Relaxed point defects in CuAsSe (Pbcn)

Each is one defect in a periodic cell, named by the atoms that it adds and removes. Nearby atoms may have rearranged, and its site needn't be the most stable one. Unless it was free, the lattice is the bulk crystal's, which may come from another functional.

One interstitial Se atom (As48Cu48Se49, charge -1, atomic moments summing to 0.5 μB), loosely relaxed in HSE06:
145
Lattice="0 -13.5713 0 11.7849 -6.7857 0 0 0 19.2654" pbc="T T T"
Se 3.948 -15.635 0.248
Se 3.922 -8.868 0.194
Se 1.939 -5.473 0.239
As 5.722 -12.391 0.298
Se 1.929 -12.249 0.318
As 0.154 -8.957 0.289
As 5.703 -5.587 0.331
As 0.203 -2.185 0.323
Cu 7.92 -9.201 0.447
Cu 7.873 -16.032 0.599
Cu 9.801 -12.61 0.602
Cu 9.809 -5.835 0.612
Cu 3.974 -15.632 2.649
Cu 4.011 -8.877 2.588
Cu 1.947 -5.496 2.63
As 11.556 -15.912 2.746
As 6.125 -12.531 2.747
Cu 1.934 -12.234 2.762
Se 7.967 -9.178 2.834
As 11.622 -9.181 2.797
As 6.081 -5.761 2.804
Se 7.841 -16.042 2.986
Se 9.857 -12.619 2.986
Se 9.869 -5.834 2.993
Se 3.98 -13.351 3.438
As 5.866 -10.141 3.368
Se 1.914 -9.886 3.391
Se 3.94 -6.62 3.416
Se 1.976 -3.208 3.418
As 0.163 -6.817 3.538
As 0.147 -13.633 3.589
As 5.738 -3.429 3.567
Cu 9.829 -17.14 3.831
Cu 7.874 -13.763 3.794
Cu 9.832 -10.36 3.812
Cu 7.874 -6.966 3.786
Cu 1.507 -10.973 5.416
Cu 4.082 -13.825 5.796
As 6.322 -10.447 5.795
Cu 3.834 -6.684 5.766
Cu 1.955 -3.48 5.79
As 6.081 -17.044 6.092
As 11.663 -13.71 6.067
Se 3.972 -10.597 6.119
As 11.497 -6.949 6.091
Se 9.884 -16.862 6.204
Se 8.003 -13.667 6.181
Se 9.762 -10.139 6.201
Se 7.818 -6.683 6.173
Se 1.872 -12.93 6.646
Se 3.982 -2.499 6.636
Se 1.822 -5.697 6.676
As 5.942 -12.696 6.785
As 0.34 -9.284 6.793
As 5.716 -5.8 6.819
As 0.095 -2.465 6.822
Cu 9.788 -19.115 7.004
Cu 9.865 -12.42 7.003
Cu 7.78 -8.95 6.994
Se 3.308 -8.59 7.047
Cu 7.885 -15.867 7.056
Cu 1.989 -12.653 9.038
Cu 3.918 -2.473 9.029
Cu 1.978 -5.889 9.053
As 11.602 -15.8 9.28
As 6.102 -12.459 9.271
Cu 3.81 -9.145 9.312
As 11.573 -9.015 9.307
As 6.069 -5.617 9.304
Se 9.823 -19.072 9.4
Se 7.812 -15.687 9.436
Se 9.838 -12.289 9.396
Se 7.825 -8.917 9.388
Se 3.967 -11.492 9.812
Se 3.944 -4.728 9.878
Se 1.941 -1.35 9.865
As 5.683 -14.784 10.018
As 0.185 -11.388 9.953
As 5.725 -7.998 10.014
As 0.183 -4.6 9.978
Se 1.815 -8.034 10.118
Cu 9.787 -14.541 10.231
Cu 7.852 -11.179 10.243
Cu 9.772 -7.752 10.233
Cu 7.865 -17.938 10.256
Cu 3.989 -11.475 12.207
Cu 3.954 -4.663 12.272
Cu 1.969 -1.283 12.262
As 11.606 -17.976 12.422
As 11.602 -11.187 12.446
As 6.079 -14.637 12.457
Cu 1.931 -8.115 12.51
As 6.098 -7.786 12.473
Se 9.842 -14.499 12.631
Se 7.832 -11.112 12.643
Se 9.847 -7.715 12.631
Se 7.829 -17.901 12.655
Se 3.966 -13.739 13.071
Se 1.976 -10.433 13.098
Se 3.966 -6.941 13.093
Se 1.954 -3.558 13.08
As 0.175 -13.523 13.153
As 5.736 -10.136 13.181
As 0.145 -6.728 13.234
As 5.731 -3.373 13.245
Cu 9.823 -16.765 13.429
Cu 7.842 -13.393 13.426
Cu 9.816 -9.977 13.426
Cu 7.878 -6.587 13.458
Cu 3.931 -13.376 15.446
Cu 1.971 -9.969 15.456
Cu 3.918 -6.561 15.461
Cu 1.967 -3.179 15.451
As 6.057 -16.942 15.748
As 11.596 -13.496 15.737
As 6.051 -10.124 15.704
As 11.632 -6.722 15.672
Se 9.852 -17.113 15.816
Se 7.833 -13.738 15.804
Se 9.841 -10.337 15.802
Se 7.846 -6.94 15.831
Se 1.918 -7.694 16.248
Se 1.933 -14.48 16.266
Se 3.947 -11.108 16.261
Se 3.933 -4.312 16.294
As 5.706 -14.593 16.45
As 5.699 -7.779 16.44
As 0.188 -11.176 16.454
As 0.179 -4.374 16.459
Cu 9.819 -14.833 16.618
Cu 7.839 -11.456 16.586
Cu 9.859 -8.052 16.568
Cu 7.864 -4.666 16.633
Cu 1.972 -7.715 18.638
Cu 2.001 -14.474 18.659
Cu 3.892 -11.148 18.661
Cu 3.902 -4.318 18.68
As 11.604 -18.149 18.93
As 6.088 -14.769 18.912
As 11.603 -11.355 18.929
As 6.064 -7.97 18.901
Se 9.81 -14.858 19.002
Se 7.855 -11.486 18.976
Se 9.895 -8.049 18.95
Se 7.849 -4.712 19.026

Cu in place of one Se atom (As48Cu49Se47, charge -3), loosely relaxed in r2SCAN:
144
Lattice="0 -13.5713 0 11.7849 -6.7857 0 0 0 19.2654" pbc="T T T"
Se 3.922 -15.653 0.275
As 5.734 -12.345 0.314
Se 1.949 -12.25 0.275
Se 3.974 -8.885 0.303
Se 2 -5.498 0.305
As 5.738 -5.542 0.297
As 0.248 -2.166 0.283
As 0.232 -9.031 0.402
Cu 9.972 -19.251 0.489
Cu 7.949 -15.982 0.542
Cu 7.966 -9.168 0.531
Cu 9.85 -12.59 0.585
Cu 3.924 -15.688 2.683
Cu 1.963 -12.275 2.674
Cu 3.917 -8.88 2.695
Cu 1.951 -5.507 2.702
As 6.086 -12.518 2.822
As 11.615 -9.125 2.787
As 6.096 -5.716 2.791
Se 7.883 -15.95 2.944
As 11.594 -15.856 2.867
Se 7.87 -9.18 2.936
Se 9.87 -5.776 2.902
Se 9.863 -12.567 2.98
As 0.187 -13.554 3.53
Se 3.923 -13.417 3.483
As 5.713 -10.156 3.539
Se 1.949 -10.014 3.515
Se 3.932 -6.613 3.49
As 5.74 -3.368 3.527
Se 1.953 -3.238 3.512
Cu 7.896 -6.904 3.676
As 0.191 -6.761 3.665
Cu 9.832 -17.095 3.768
Cu 7.885 -13.694 3.77
Cu 9.829 -10.29 3.754
Cu 3.876 -13.698 5.873
Cu 1.941 -10.314 5.91
Cu 3.872 -6.931 5.878
Cu 1.954 -3.58 5.912
As 6.051 -16.954 6.082
As 6.026 -10.171 6.107
Se 9.798 -10.015 6.141
As 11.608 -6.798 6.099
Se 7.794 -6.667 6.074
Se 9.785 -16.815 6.167
As 11.585 -13.54 6.18
Se 7.806 -13.417 6.174
Se 1.947 -12.568 6.733
Se 3.903 -9.179 6.739
Se 3.919 -2.404 6.674
Se 1.949 -5.819 6.804
As 5.673 -5.759 6.801
As 0.175 -2.367 6.846
Cu 9.774 -19.121 6.85
As 5.641 -12.525 6.859
As 0.156 -9.143 6.873
Cu 7.823 -8.908 6.944
Cu 7.827 -15.687 6.976
Cu 9.766 -12.27 6.963
Cu 1.948 -12.57 9.145
Cu 3.817 -9.233 9.133
Cu 3.872 -2.453 9.052
Cu 1.973 -5.952 9.214
Se 9.683 -5.588 9.224
Se 9.769 -12.309 9.349
Se 7.774 -8.962 9.322
As 11.561 -9.013 9.337
As 6.058 -5.603 9.305
As 11.531 -15.833 9.374
Se 7.785 -15.681 9.373
As 5.964 -12.337 9.382
Se 3.903 -4.687 9.919
Se 1.959 -1.296 9.887
As 5.621 -14.76 9.999
As 0.043 -11.485 9.987
As 5.652 -8.01 9.978
As 0.164 -4.653 10.007
Se 3.819 -11.413 10.118
Se 1.899 -8.169 10.13
Cu 9.708 -7.794 10.15
Cu 7.847 -17.948 10.192
Cu 9.741 -14.556 10.186
Cu 7.831 -11.188 10.21
As 11.181 -18.232 12.334
Cu 3.884 -4.677 12.302
Cu 1.984 -1.278 12.288
As 5.957 -14.523 12.491
As 11.625 -11.405 12.51
Se 9.701 -8.019 12.524
As 6.088 -7.828 12.472
Se 7.728 -17.913 12.572
Se 9.834 -14.577 12.567
Se 7.81 -11.242 12.582
Cu 2.23 -8.604 12.626
Cu 3.508 -10.88 12.7
As 0.037 -0.142 12.979
Se 3.825 -13.529 13.111
Se 3.952 -6.917 13.108
Se 1.941 -3.545 13.104
As 5.702 -10.188 13.239
As 0.299 -7.033 13.201
As 5.599 -3.356 13.207
Cu 7.897 -6.629 13.335
Cu 9.628 -16.761 13.401
Cu 7.856 -13.491 13.409
Cu 1.199 -10.641 13.415
Cu 9.809 -10.232 13.401
Cu 2.675 -9.7 14.909
Cu 3.957 -13.404 15.512
As 11.677 -6.785 15.494
Cu 3.978 -6.698 15.509
Cu 2.057 -3.288 15.495
Se 9.994 -17.125 15.711
As 6.124 -16.956 15.722
As 11.708 -13.662 15.713
Se 7.939 -6.915 15.745
Se 7.945 -13.747 15.798
As 0.524 -11.23 15.797
Se 9.916 -10.3 15.804
As 6.182 -10.183 15.756
Se 1.987 -14.585 16.243
Se 4.025 -11.119 16.326
Se 4.004 -4.423 16.321
As 5.752 -14.588 16.448
Se 2.048 -7.837 16.382
As 0.266 -4.472 16.421
As 5.797 -7.821 16.454
Cu 9.912 -14.897 16.595
Cu 7.967 -11.478 16.591
Cu 9.929 -7.991 16.565
Cu 7.98 -4.649 16.55
Cu 2.014 -14.466 18.627
As 11.684 -18.013 18.719
Cu 3.91 -11.127 18.72
Cu 3.916 -4.329 18.705
Cu 2.007 -7.775 18.782
As 6.121 -14.765 18.947
As 11.64 -11.384 18.919
Se 9.899 -14.83 18.992
Se 7.927 -11.433 18.992
Se 9.897 -7.995 18.97
As 6.144 -7.947 18.954
Se 7.938 -4.648 18.96

Cu in place of one Se atom (As48Cu49Se47, charge -1), loosely relaxed in r2SCAN:
144
Lattice="0 -13.5713 0 11.7849 -6.7857 0 0 0 19.2654" pbc="T T T"
Se 1.962 -12.293 0.336
As 0.211 -8.967 0.327
Se 3.914 -8.901 0.335
As 5.696 -5.566 0.346
Se 1.957 -5.512 0.287
As 0.195 -2.198 0.307
Se 3.92 -15.647 0.362
As 5.671 -12.365 0.369
Cu 9.787 -5.799 0.5
Cu 7.892 -15.984 0.576
Cu 9.788 -12.601 0.576
Cu 7.889 -9.203 0.58
Cu 1.974 -12.22 2.741
Cu 1.941 -5.52 2.686
As 11.603 -15.947 2.829
Cu 3.885 -15.584 2.776
As 11.581 -9.15 2.779
Cu 3.862 -8.95 2.751
As 6.07 -5.724 2.848
As 6.026 -12.532 2.896
Se 9.821 -5.755 2.874
Se 7.843 -15.97 2.966
Se 9.817 -12.595 2.958
Se 7.859 -9.167 2.971
As 0.156 -13.555 3.521
Se 3.909 -6.644 3.48
Se 1.934 -3.247 3.476
As 5.718 -10.162 3.574
As 0.16 -6.793 3.565
As 5.685 -3.35 3.562
Se 3.855 -13.35 3.701
Se 1.898 -10.002 3.654
Cu 9.791 -17.102 3.756
Cu 7.845 -13.712 3.761
Cu 9.807 -10.326 3.774
Cu 7.892 -6.899 3.763
As 10.931 -7.216 5.743
Cu 3.882 -6.89 5.856
Cu 1.986 -3.533 5.878
As 5.99 -16.894 6.109
Se 9.878 -16.81 6.134
As 11.653 -13.729 6.117
Se 7.764 -13.51 6.147
As 6.108 -10.174 6.105
Cu 3.343 -13.09 6.247
Se 9.785 -10.353 6.187
Se 7.83 -6.578 6.164
Cu 0.874 -12.695 6.525
Cu 2.311 -10.822 6.637
Se 4 -9.145 6.69
Se 1.934 -5.794 6.683
As 0.089 -2.462 6.739
Se 3.873 -2.26 6.669
As 5.615 -12.53 6.833
As 0.342 -9.338 6.828
As 5.654 -5.717 6.826
Cu 7.959 -8.911 6.889
Cu 9.921 -19.039 6.955
Cu 7.873 -15.752 6.952
Cu 9.793 -12.576 7.006
Cu 2.221 -12.517 8.516
Cu 3.925 -9.224 9.07
Cu 2.028 -5.825 9.071
Cu 3.888 -2.383 9.053
As 11.597 -8.976 9.236
Se 9.88 -19.082 9.33
As 11.657 -15.818 9.28
Se 7.892 -15.706 9.347
As 6.116 -12.349 9.297
Se 7.874 -8.899 9.311
As 6.09 -5.554 9.298
Se 9.841 -12.338 9.395
Se 1.958 -1.128 9.752
As 5.736 -14.774 9.941
Se 3.964 -11.467 9.925
As 0.318 -11.422 9.865
Se 2.014 -8.058 9.927
As 5.721 -7.983 9.948
As 0.228 -4.587 9.939
Se 3.939 -4.625 9.923
Cu 7.933 -17.953 10.192
Cu 9.851 -14.597 10.193
Cu 7.922 -11.132 10.196
Cu 9.806 -7.764 10.15
Cu 2.011 -1.218 12.166
Cu 3.965 -11.441 12.319
Cu 2.011 -8.044 12.322
Cu 3.956 -4.628 12.317
As 11.666 -17.993 12.38
As 6.117 -14.581 12.437
As 11.632 -11.189 12.432
As 6.113 -7.798 12.447
Se 7.873 -17.952 12.578
Se 9.861 -14.555 12.585
Se 7.878 -11.146 12.586
Se 9.857 -7.762 12.551
Se 3.966 -13.713 13.109
As 0.22 -13.559 13.125
Se 2.01 -10.309 13.122
Se 3.972 -6.896 13.121
Se 1.996 -3.462 13.075
As 5.751 -10.168 13.182
As 0.214 -6.769 13.162
As 5.756 -3.377 13.174
Cu 9.856 -16.828 13.342
Cu 7.909 -13.413 13.395
Cu 9.842 -10.012 13.38
Cu 7.907 -6.639 13.395
Cu 3.935 -13.413 15.504
Cu 2.006 -10.024 15.505
Cu 3.944 -6.602 15.515
Cu 2 -3.235 15.48
Se 9.863 -17.099 15.744
As 6.088 -16.946 15.731
As 11.644 -13.57 15.711
As 6.083 -10.162 15.742
As 11.643 -6.779 15.691
Se 7.885 -13.704 15.789
Se 9.847 -10.315 15.774
Se 7.882 -6.921 15.785
Se 1.977 -14.546 16.314
Se 3.947 -11.162 16.338
Se 1.987 -7.759 16.307
Se 3.946 -4.352 16.349
As 0.216 -11.202 16.435
As 0.209 -4.415 16.431
As 5.722 -14.589 16.457
As 5.717 -7.802 16.464
Cu 9.854 -14.839 16.585
Cu 7.878 -11.442 16.601
Cu 9.855 -8.043 16.573
Cu 7.888 -4.648 16.569
Cu 2.001 -14.53 18.706
Cu 3.885 -11.132 18.735
Cu 2.013 -7.756 18.694
Cu 3.891 -4.317 18.754
As 11.609 -18.161 18.93
As 11.592 -11.392 18.921
As 6.088 -14.751 18.971
Se 9.835 -14.846 18.982
Se 7.85 -11.448 19.007
Se 9.821 -8.064 18.966
As 6.083 -7.976 18.973
Se 7.854 -4.641 18.963

Cu in place of one Se atom (As48Cu49Se47, charge -2, atomic moments summing to 0.6 μB), loosely relaxed in r2SCAN:
144
Lattice="0 -13.5713 0 11.7849 -6.7857 0 0 0 19.2654" pbc="T T T"
Se 3.936 -15.671 0.28
Se 1.98 -12.266 0.267
As 5.736 -12.347 0.314
As 0.238 -9.011 0.35
Se 3.981 -8.886 0.299
As 5.744 -5.552 0.299
Se 2.006 -5.505 0.297
As 0.24 -2.177 0.295
Cu 9.95 -19.282 0.485
Cu 7.939 -15.979 0.558
Cu 9.849 -12.595 0.581
Cu 7.962 -9.192 0.556
Cu 3.92 -15.693 2.683
Cu 1.967 -12.292 2.668
Cu 3.923 -8.888 2.694
Cu 1.949 -5.516 2.692
As 11.608 -15.907 2.834
As 6.084 -12.523 2.821
As 11.617 -9.143 2.798
As 6.09 -5.727 2.798
Se 9.863 -5.781 2.897
Se 7.875 -15.959 2.954
Se 9.851 -12.583 2.973
Se 7.872 -9.19 2.952
As 0.186 -13.563 3.53
Se 3.925 -13.424 3.482
As 5.714 -10.164 3.544
Se 1.96 -10.034 3.508
Se 3.928 -6.622 3.487
As 5.73 -3.377 3.529
Se 1.957 -3.253 3.513
As 0.182 -6.783 3.614
Cu 7.891 -6.91 3.684
Cu 9.827 -17.105 3.768
Cu 7.873 -13.705 3.775
Cu 9.831 -10.312 3.757
Cu 3.879 -13.708 5.871
Cu 1.948 -10.325 5.906
Cu 3.88 -6.928 5.873
Cu 1.95 -3.58 5.912
As 6.052 -16.962 6.085
As 6.029 -10.169 6.107
Se 9.795 -10.036 6.144
As 11.61 -6.8 6.092
Se 7.806 -6.672 6.08
Se 9.787 -16.818 6.163
As 11.591 -13.576 6.152
Se 7.794 -13.415 6.177
Se 1.947 -12.575 6.732
Se 3.903 -9.181 6.727
Se 3.92 -2.412 6.67
Se 1.944 -5.828 6.774
As 5.682 -5.767 6.801
As 0.165 -2.375 6.84
Cu 9.78 -19.118 6.86
As 5.636 -12.523 6.857
As 0.163 -9.159 6.871
Cu 7.829 -8.914 6.949
Cu 7.826 -15.687 6.973
Cu 9.781 -12.297 6.952
Cu 1.944 -12.573 9.146
Cu 3.816 -9.224 9.117
Cu 3.868 -2.446 9.053
Se 9.698 -19.154 9.238
Cu 1.964 -5.951 9.181
Se 9.767 -12.316 9.342
As 11.564 -9.005 9.343
Se 7.793 -8.943 9.331
As 6.055 -5.597 9.308
As 11.541 -15.827 9.377
Se 7.789 -15.68 9.372
As 5.968 -12.329 9.389
Se 3.892 -4.69 9.906
Se 1.957 -1.29 9.909
As 5.624 -14.76 9.996
As 0.051 -11.468 10.002
As 5.655 -8.011 9.97
As 0.161 -4.652 9.991
Se 3.822 -11.407 10.107
Se 1.908 -8.161 10.131
Cu 7.849 -17.946 10.193
Cu 9.746 -14.557 10.186
Cu 7.839 -11.176 10.207
Cu 9.725 -7.781 10.188
Cu 3.888 -4.659 12.29
Cu 1.98 -1.267 12.311
As 11.184 -18.216 12.365
As 5.964 -14.514 12.486
As 11.626 -11.383 12.498
As 6.093 -7.811 12.466
Se 7.732 -17.901 12.576
Se 9.833 -14.561 12.568
Se 7.815 -11.218 12.579
Cu 2.233 -8.582 12.612
Se 9.72 -7.999 12.559
Cu 3.519 -10.891 12.693
As 0.047 -0.115 13.027
Se 3.832 -13.527 13.118
Se 3.96 -6.899 13.104
Se 1.945 -3.538 13.11
As 5.708 -10.171 13.239
As 0.29 -7.005 13.19
As 5.604 -3.345 13.199
Cu 7.899 -6.617 13.345
Cu 9.628 -16.741 13.403
Cu 7.855 -13.464 13.398
Cu 1.211 -10.614 13.426
Cu 9.814 -10.22 13.402
Cu 2.737 -9.649 14.86
Cu 3.954 -13.386 15.516
As 11.663 -6.794 15.549
Cu 3.975 -6.687 15.505
Cu 2.049 -3.269 15.502
Se 9.938 -17.118 15.724
As 6.106 -16.948 15.717
As 11.696 -13.645 15.712
Se 7.93 -13.743 15.785
Se 9.913 -10.309 15.8
As 6.189 -10.177 15.756
Se 7.933 -6.91 15.756
As 0.442 -11.204 15.878
Se 1.99 -14.567 16.269
Se 4.02 -11.097 16.308
Se 3.99 -4.413 16.318
As 5.744 -14.582 16.448
Se 2.038 -7.83 16.355
As 0.264 -4.462 16.425
As 5.79 -7.814 16.454
Cu 9.894 -14.882 16.587
Cu 7.969 -11.482 16.59
Cu 9.907 -8.012 16.574
Cu 7.939 -4.648 16.566
As 11.701 -18.07 18.714
Cu 2.023 -14.501 18.657
Cu 3.926 -11.123 18.703
Cu 2.033 -7.765 18.746
Cu 3.927 -4.34 18.699
As 6.119 -14.762 18.944
As 11.644 -11.39 18.924
Se 9.887 -14.834 18.983
Se 7.925 -11.442 18.988
As 6.155 -7.961 18.955
Se 9.884 -8.016 18.974
Se 7.931 -4.643 18.969

Cu in place of one Se atom (As48Cu49Se47, charge -1), loosely relaxed in HSE06:
144
Lattice="0 -13.5713 0 11.7849 -6.7857 0 0 0 19.2654" pbc="T T T"
Se 3.94 -15.643 0.249
Se 1.92 -5.461 0.233
As 5.713 -12.382 0.314
Se 1.881 -12.294 0.272
As 0.154 -8.976 0.319
Se 3.901 -8.87 0.266
As 5.682 -5.606 0.335
As 0.166 -2.206 0.329
Cu 7.865 -16.041 0.601
Cu 9.749 -12.593 0.59
Cu 7.87 -9.27 0.571
Cu 9.777 -5.85 0.61
Cu 3.946 -15.728 2.649
Cu 1.944 -5.544 2.63
Cu 1.938 -12.328 2.662
Cu 3.936 -8.938 2.662
As 11.595 -15.989 2.798
As 6.096 -12.591 2.786
As 11.605 -9.211 2.815
As 6.073 -5.816 2.805
Se 7.837 -16.086 3
Se 9.851 -12.673 2.992
Se 7.843 -9.29 2.971
Se 9.863 -5.896 3.006
Se 3.956 -13.433 3.419
As 5.74 -10.262 3.538
Se 1.929 -10.045 3.461
Se 3.937 -6.652 3.454
Se 1.943 -3.268 3.463
As 0.169 -13.663 3.583
As 0.163 -6.869 3.555
As 5.731 -3.485 3.563
Cu 9.827 -17.199 3.824
Cu 7.866 -13.818 3.794
Cu 9.819 -10.409 3.819
Cu 7.864 -7.029 3.801
Cu 3.944 -13.783 5.802
Cu 1.966 -10.424 5.839
Cu 3.948 -7.025 5.832
Cu 1.975 -3.654 5.848
As 6.062 -17.055 6.087
As 11.632 -13.664 6.093
As 6.078 -10.262 6.059
As 11.634 -6.88 6.108
Se 9.868 -16.845 6.207
Se 7.856 -13.472 6.169
Se 9.831 -10.044 6.195
Se 7.859 -6.631 6.178
Se 1.959 -12.683 6.644
Se 3.974 -9.305 6.62
Se 3.968 -2.483 6.602
Se 1.956 -5.921 6.662
As 5.74 -12.604 6.804
As 0.188 -2.435 6.845
As 0.208 -9.204 6.875
As 5.731 -5.826 6.854
Cu 9.862 -19.115 7.042
Cu 7.857 -15.75 7.001
Cu 9.843 -12.335 6.98
Cu 7.836 -8.913 6.997
Cu 2.032 -12.601 9.047
Cu 3.964 -9.285 9.014
Cu 3.949 -2.375 9.002
Cu 2.033 -5.925 9.067
As 6.182 -12.368 9.264
As 11.618 -9.013 9.321
As 6.095 -5.606 9.333
Se 9.914 -19.041 9.44
As 11.635 -15.798 9.371
Se 7.882 -15.702 9.391
Se 9.865 -12.283 9.368
Se 7.834 -8.835 9.384
Se 3.961 -4.651 9.795
Se 4.05 -11.522 9.903
Se 1.968 -1.297 9.863
As 5.776 -14.748 9.954
Se 2.024 -8.174 9.965
As 5.696 -7.985 10.006
As 0.223 -4.625 9.957
As 0.266 -11.356 10.077
Cu 7.925 -17.944 10.27
Cu 9.82 -14.516 10.255
Cu 7.961 -11.095 10.29
Cu 9.812 -7.727 10.259
Cu 4.644 -11.556 12.235
Cu 3.952 -4.311 12.167
Cu 2.059 -7.735 12.291
Cu 1.949 -1.207 12.253
As 6.187 -14.496 12.419
As 11.588 -11.191 12.413
As 5.854 -7.852 12.53
As 0.125 -11.012 12.555
Se 7.526 -10.883 12.597
Se 9.88 -7.693 12.649
Se 7.837 -17.975 12.658
Se 9.805 -14.512 12.651
Se 3.945 -6.509 13.041
Se 4.014 -13.73 13.054
Cu 2.295 -10.292 13.123
Se 1.894 -3.467 13.073
As 5.806 -16.833 13.163
As 0.193 -13.433 13.174
Cu 7.949 -13.092 13.225
Cu 9.681 -10.069 13.198
As 0.122 -6.755 13.2
Cu 9.88 -16.852 13.329
Cu 7.783 -6.722 13.44
As 4.563 -9.665 13.56
Cu 3.885 -13.447 15.438
Cu 3.947 -6.512 15.441
Cu 1.93 -3.205 15.452
As 5.852 -10.165 15.593
As 6.062 -16.898 15.694
Se 7.82 -13.755 15.677
As 11.572 -13.508 15.708
Se 9.802 -10.31 15.683
As 11.594 -6.725 15.672
Se 9.789 -17.105 15.77
Cu 2.002 -9.894 15.751
Se 7.771 -6.982 15.832
Se 1.887 -14.509 16.264
Se 1.928 -7.608 16.258
Se 3.944 -4.262 16.269
As 5.719 -14.567 16.43
Cu 7.8 -11.468 16.414
As 0.117 -11.16 16.422
Se 3.85 -11.22 16.368
As 0.107 -4.367 16.419
As 5.632 -7.828 16.488
Cu 9.779 -14.829 16.612
Cu 9.799 -8.067 16.592
Cu 7.83 -4.693 16.599
Cu 1.974 -14.53 18.652
Cu 1.961 -7.719 18.653
Cu 3.899 -4.319 18.662
Cu 3.853 -11.143 18.772
As 11.569 -18.152 18.907
As 6.078 -14.761 18.917
Se 7.815 -11.484 18.885
As 11.57 -11.364 18.914
As 6.046 -7.99 18.938
Se 9.807 -14.866 19.01
Se 9.83 -8.095 18.992
Se 7.819 -4.718 19.009

Cu in place of one Se atom (As48Cu49Se47, charge -2, atomic moments summing to 0.5 μB), relaxed in HSE06:
144
Lattice="0 -13.5713 0 11.7849 -6.7857 0 0 0 19.2654" pbc="T T T"
Se 3.947 -15.629 0.232
Se 1.957 -12.217 0.217
As 5.739 -12.359 0.324
Se 3.998 -8.853 0.259
As 5.757 -5.56 0.307
Se 1.985 -5.472 0.269
As 0.228 -2.186 0.305
As 0.23 -9.014 0.376
Cu 9.977 -19.302 0.546
Cu 7.926 -16.001 0.599
Cu 9.854 -12.625 0.63
Cu 7.943 -9.211 0.6
Cu 3.939 -15.694 2.635
Cu 1.945 -12.283 2.607
Cu 3.931 -8.899 2.654
Cu 1.935 -5.523 2.666
As 11.607 -15.924 2.831
As 6.074 -12.564 2.807
As 11.624 -9.178 2.781
As 6.088 -5.768 2.783
Se 7.849 -16.03 3.005
Se 9.87 -12.655 3.038
Se 7.838 -9.267 3.001
Se 9.88 -5.854 2.965
Se 3.936 -13.41 3.439
Se 3.954 -6.616 3.448
As 0.181 -13.624 3.536
Se 1.937 -10.018 3.471
As 5.741 -3.441 3.54
Se 1.945 -3.237 3.474
As 5.718 -10.23 3.555
Cu 7.88 -6.98 3.732
As 0.174 -6.838 3.654
Cu 9.841 -17.159 3.817
Cu 7.859 -13.761 3.826
Cu 9.839 -10.371 3.803
Cu 3.897 -13.764 5.819
Cu 1.94 -10.383 5.847
Cu 3.889 -6.98 5.824
Cu 1.952 -3.64 5.858
As 6.046 -17.023 6.067
As 6.017 -10.232 6.09
As 11.617 -6.859 6.063
Se 7.783 -6.667 6.118
Se 9.81 -16.782 6.202
As 11.595 -13.626 6.158
Se 7.773 -13.404 6.222
Se 9.823 -10.027 6.18
Se 3.95 -2.475 6.616
Se 1.923 -12.652 6.665
Se 3.927 -9.244 6.663
Se 1.922 -5.893 6.734
Cu 9.792 -19.111 6.849
As 5.688 -5.796 6.816
As 0.168 -2.409 6.848
As 5.644 -12.553 6.876
As 0.166 -9.189 6.891
Cu 7.808 -15.69 7.023
Cu 9.79 -12.298 7.009
Cu 7.818 -8.925 6.977
Cu 3.887 -2.469 9.011
Cu 1.941 -12.594 9.082
Cu 3.829 -9.245 9.058
Cu 1.959 -5.978 9.147
Se 9.735 -19.119 9.244
As 11.573 -9.012 9.327
As 6.046 -5.613 9.299
As 11.547 -15.85 9.372
Se 7.773 -15.652 9.419
As 5.954 -12.338 9.382
Se 9.798 -12.277 9.399
Se 7.772 -8.919 9.358
Se 1.938 -1.327 9.845
Se 3.914 -4.719 9.857
As 5.645 -14.748 10.006
As 0.052 -11.467 10.011
As 5.672 -7.999 9.985
As 0.161 -4.631 9.995
Se 3.846 -11.437 10.058
Se 1.886 -8.204 10.082
Cu 7.859 -17.939 10.233
Cu 9.762 -14.534 10.231
Cu 7.831 -11.152 10.249
Cu 9.724 -7.747 10.223
Cu 3.904 -4.645 12.242
As 11.15 -18.205 12.347
Cu 1.959 -1.267 12.251
As 5.954 -14.484 12.476
As 11.631 -11.339 12.483
Cu 2.25 -8.583 12.527
As 6.107 -7.771 12.457
Se 7.73 -17.826 12.626
Se 9.868 -14.477 12.62
Se 7.803 -11.159 12.632
Cu 3.555 -10.884 12.634
Se 9.745 -7.942 12.602
As 0.039 -0.064 13.027
Se 3.845 -13.535 13.06
Se 3.989 -6.903 13.061
Se 1.932 -3.551 13.068
As 5.74 -10.112 13.25
As 0.281 -6.921 13.196
As 5.619 -3.286 13.205
Cu 1.212 -10.619 13.424
Cu 7.912 -6.552 13.412
Cu 9.651 -16.672 13.469
Cu 7.843 -13.415 13.461
Cu 9.828 -10.168 13.455
Cu 2.776 -9.575 14.794
Cu 3.94 -13.333 15.459
As 11.645 -6.752 15.53
Cu 3.97 -6.641 15.46
Cu 2.031 -3.211 15.451
As 6.082 -16.891 15.704
As 11.694 -13.58 15.703
As 6.186 -10.125 15.745
Se 9.959 -17.13 15.773
Se 7.902 -13.761 15.838
Se 7.905 -6.916 15.806
Se 9.923 -10.329 15.85
As 0.416 -11.203 15.951
Se 1.948 -14.501 16.209
Se 4.046 -11.033 16.258
Se 1.995 -7.776 16.302
Se 4.003 -4.351 16.272
As 0.256 -4.435 16.446
As 5.735 -14.549 16.458
As 5.789 -7.791 16.466
Cu 9.915 -14.886 16.643
Cu 7.952 -11.487 16.644
Cu 9.909 -8.013 16.62
Cu 7.928 -4.636 16.605
Cu 2.001 -14.45 18.616
As 11.694 -18.041 18.714
Cu 3.927 -11.1 18.657
Cu 2.016 -7.742 18.701
Cu 3.931 -4.315 18.664
As 6.1 -14.752 18.932
As 11.651 -11.377 18.923
As 6.133 -7.948 18.944
Se 9.902 -14.866 19.038
Se 7.896 -11.478 19.044
Se 9.897 -8.045 19.025
Se 7.912 -4.682 19.015
